Relaxed structures: Fm-3m ScSe(100) on P63/mmc Ru(10-10)

3 cells of ScSe(100) on 4 of Ru(10-10), with [001] along [1-210]; the film is strained by +4.3% and −1.0% in the plane and −0.2% along its normal. The learned potential PET-MAD placed the film on the substrate, for up to three pairs of terminations. DFT then relaxed up to 6 Å on each side of the interface, with the rest of the substrate held and the rest of the film rigid, and the same atoms of each slab alone.

The interface (40 Ru, 15 Sc and 15 Se atoms), relaxed in r2SCAN+rVV10:
70
Lattice="-5.3983 0 0 -2.6992 -8.5338 0 0 0 38.4" pbc="T T F"
Ru -5.397 -5.338 7.578
Ru -2.698 -5.338 7.578
Ru -5.397 -1.071 7.578
Ru -2.698 -1.071 7.578
Ru -6.746 -7.471 8.24
Ru -4.047 -7.471 8.24
Ru -4.047 -3.204 8.24
Ru -1.348 -3.204 8.24
Ru -6.749 -5.335 9.763
Ru -4.05 -5.335 9.763
Ru -4.05 -1.068 9.763
Ru -1.35 -1.068 9.763
Ru -5.399 -7.469 10.533
Ru -2.699 -7.469 10.533
Ru -5.399 -3.202 10.533
Ru -2.699 -3.202 10.533
Ru -5.399 -5.334 12.117
Ru -2.7 -5.334 12.117
Ru -5.399 -1.067 12.117
Ru -2.7 -1.067 12.117
Ru -6.743 -7.469 12.868
Ru -4.047 -7.468 12.885
Ru -4.048 -3.203 12.88
Ru -1.348 -3.2 12.881
Ru -6.756 -5.328 14.459
Ru -4.022 -5.331 14.474
Ru -4.054 -1.077 14.46
Ru -1.324 -1.074 14.472
Ru -5.382 -7.466 15.146
Ru -2.684 -7.47 15.246
Ru -5.4 -3.205 15.239
Ru -2.7 -3.195 15.241
Ru -5.373 -5.368 16.707
Ru -2.672 -1.03 16.705
Ru -2.744 -5.339 16.768
Ru -5.441 -1.057 16.766
Ru -6.712 -7.467 17.454
Ru -1.36 -3.315 17.514
Ru -4.059 -3.081 17.517
Ru -4.02 -7.466 17.562
Sc -4.773 -4.852 19.321
Sc -2.068 -1.537 19.317
Sc -7.558 -7.465 19.773
Se -2.044 -4.539 19.807
Se -4.74 -1.86 19.804
Se -4.849 -7.461 19.932
Se -7.419 -7.466 22.546
Sc -4.72 -7.462 22.549
Se -4.714 -4.636 22.487
Sc -2.012 -4.546 22.469
Sc -4.705 -1.849 22.47
Se -2.01 -1.756 22.485
Sc -7.418 -7.461 25.25
Se -4.719 -7.461 25.25
Sc -4.719 -4.616 25.25
Se -2.019 -4.616 25.25
Se -4.719 -1.772 25.25
Sc -2.019 -1.772 25.25
Se -7.423 -7.471 27.892
Se -4.724 -4.626 27.892
Se -2.025 -1.782 27.892
Sc -4.722 -7.47 28.023
Sc -2.023 -4.626 28.023
Sc -4.722 -1.781 28.023
Sc -7.423 -7.466 30.451
Sc -4.724 -4.622 30.451
Sc -2.025 -1.777 30.451
Se -4.725 -7.467 30.794
Se -2.026 -4.623 30.794
Se -4.725 -1.778 30.794

The strained slab of Fm-3m ScSe(100) alone (15 Sc and 15 Se atoms), relaxed in r2SCAN+rVV10:
30
Lattice="-5.3983 0 0 -2.6992 -8.5338 0 0 0 25.6" pbc="T T F"
Se -4.623 -7.448 7.157
Se -1.924 -4.604 7.155
Se -4.623 -1.758 7.155
Sc -7.322 -7.448 7.57
Sc -4.623 -4.601 7.571
Sc -1.923 -1.761 7.571
Sc -4.622 -7.448 9.939
Sc -1.922 -4.596 9.939
Sc -4.622 -1.765 9.939
Se -7.321 -7.447 10.152
Se -4.622 -4.605 10.153
Se -1.923 -1.756 10.153
Sc -7.319 -7.441 12.806
Se -4.62 -7.441 12.806
Sc -4.62 -4.597 12.806
Se -1.921 -4.597 12.806
Se -4.62 -1.752 12.806
Sc -1.921 -1.752 12.806
Se -7.324 -7.451 15.448
Se -4.625 -4.607 15.448
Se -1.926 -1.762 15.448
Sc -4.623 -7.451 15.579
Sc -1.924 -4.606 15.579
Sc -4.623 -1.761 15.579
Sc -7.325 -7.447 18.007
Sc -4.625 -4.602 18.007
Sc -1.926 -1.758 18.007
Se -4.626 -7.448 18.351
Se -1.927 -4.603 18.351
Se -4.626 -1.758 18.351
